Relaxed surfaces of Sr4In2N (I41/amd)

Miller indices refer to the conventional cell with roughly a = 5.2 Å, c = 30.7 Å. A slab's termination, or an adsorbate's site, needn't be the most stable one. Unless it was free, the lattice is the bulk crystal's, which may come from another functional.

A (100) slab (12 In, 6 N and 24 Sr atoms), relaxed in RPBE with the first 14 atoms held:
42
Lattice="5.3409 0 0 0 31.374 0 0 0 20.7409" pbc="T T F"
In 1.335 1.068 10.37
Sr 4.006 3.93 10.37
In 1.335 6.775 10.37
Sr 4.006 9.206 10.37
Sr 1.335 11.773 10.37
N 4.006 11.765 10.37
Sr 4.006 14.325 10.37
Sr 1.335 17.049 10.37
N 1.335 19.609 10.37
Sr 4.006 19.601 10.37
Sr 1.335 22.168 10.37
In 4.006 24.599 10.37
Sr 1.335 27.444 10.37
In 4.006 30.306 10.37
Sr 4.006 1.552 7.625
Sr 4.006 6.539 7.6
Sr 1.335 24.835 7.6
Sr 1.335 29.822 7.625
N 4.006 4.009 7.813
Sr 1.335 4.055 7.768
Sr 4.006 11.74 7.761
Sr 1.335 19.634 7.761
Sr 4.006 27.319 7.768
N 1.335 27.365 7.813
In 1.335 14.629 7.98
In 4.006 16.745 7.98
In 1.335 8.929 8.087
In 4.006 22.445 8.087
In 1.335 8.929 12.654
In 4.006 22.445 12.654
In 1.335 14.629 12.761
In 4.006 16.745 12.761
N 4.006 4.009 12.928
N 1.335 27.365 12.928
Sr 1.335 4.055 12.973
Sr 4.006 11.74 12.98
Sr 1.335 19.634 12.98
Sr 4.006 27.319 12.973
Sr 4.006 1.552 13.116
Sr 4.006 6.539 13.141
Sr 1.335 24.835 13.141
Sr 1.335 29.822 13.116

A (100) slab with N added as an adsorbate (12 In, 7 N and 24 Sr atoms), relaxed in RPBE with the first 28 atoms held:
43
Lattice="5.3409 0 0 0 31.374 0 0 0 20.7409" pbc="T T F"
Sr 4.006 1.552 6.375
Sr 4.006 6.539 6.35
Sr 1.335 24.835 6.35
Sr 1.335 29.822 6.375
Sr 1.335 4.055 6.518
Sr 4.006 11.74 6.511
Sr 1.335 19.634 6.511
Sr 4.006 27.319 6.518
N 4.006 4.009 6.563
N 1.335 27.365 6.563
In 1.335 14.629 6.73
In 4.006 16.745 6.73
In 1.335 8.929 6.837
In 4.006 22.445 6.837
In 1.335 1.068 9.12
Sr 4.006 3.93 9.12
In 1.335 6.775 9.12
Sr 4.006 9.206 9.12
Sr 1.335 11.773 9.12
N 4.006 11.765 9.12
Sr 4.006 14.325 9.12
Sr 1.335 17.049 9.12
N 1.335 19.609 9.12
Sr 4.006 19.601 9.12
Sr 1.335 22.168 9.12
In 4.006 24.599 9.12
Sr 1.335 27.444 9.12
In 4.006 30.306 9.12
In 1.335 8.913 11.39
In 4.006 22.46 11.38
N 4.006 30.113 11.41
In 1.335 14.622 11.512
In 4.006 16.747 11.511
N 1.335 27.372 11.637
Sr 1.335 3.856 11.719
N 4.006 3.984 11.655
Sr 4.006 11.758 11.731
Sr 1.335 19.617 11.732
Sr 4.006 1.247 11.769
Sr 4.006 27.655 11.793
Sr 1.335 29.925 11.775
Sr 4.006 6.443 11.916
Sr 1.335 24.953 11.89

A (100) slab with N added as an adsorbate (12 In, 7 N and 24 Sr atoms), relaxed in RPBE with the first 28 atoms held:
43
Lattice="5.3409 0 0 0 31.374 0 0 0 20.7409" pbc="T T F"
Sr 4.006 1.552 6.375
Sr 4.006 6.539 6.35
Sr 1.335 24.835 6.35
Sr 1.335 29.822 6.375
Sr 1.335 4.055 6.518
Sr 4.006 11.74 6.511
Sr 1.335 19.634 6.511
Sr 4.006 27.319 6.518
N 4.006 4.009 6.563
N 1.335 27.365 6.563
In 1.335 14.629 6.73
In 4.006 16.745 6.73
In 1.335 8.929 6.837
In 4.006 22.445 6.837
In 1.335 1.068 9.12
Sr 4.006 3.93 9.12
In 1.335 6.775 9.12
Sr 4.006 9.206 9.12
Sr 1.335 11.773 9.12
N 4.006 11.765 9.12
Sr 4.006 14.325 9.12
Sr 1.335 17.049 9.12
N 1.335 19.609 9.12
Sr 4.006 19.601 9.12
Sr 1.335 22.168 9.12
In 4.006 24.599 9.12
Sr 1.335 27.444 9.12
In 4.006 30.306 9.12
In 4.006 22.467 11.396
In 1.335 14.595 11.496
In 4.006 16.733 11.507
N 4.006 4.007 11.649
N 1.335 6.793 11.604
In 1.335 8.984 11.55
Sr 4.006 11.798 11.742
Sr 1.335 19.621 11.732
N 1.335 27.376 11.674
Sr 4.006 27.352 11.71
Sr 1.335 4.296 11.761
Sr 1.335 29.85 11.838
Sr 4.006 1.626 11.879
Sr 1.335 24.858 11.922
Sr 4.006 6.549 11.951
